Relaxed crystal structures

CrSe2 (P-3m1), relaxed in optB86b-vdW:
{"group": "P-3m1", "cell": {"a": 3.488, "c": 5.653}, "sites": [["Cr", "1a", 0, 0, 0], ["Se", "2d", "1/3", "2/3", 0.2564]]}
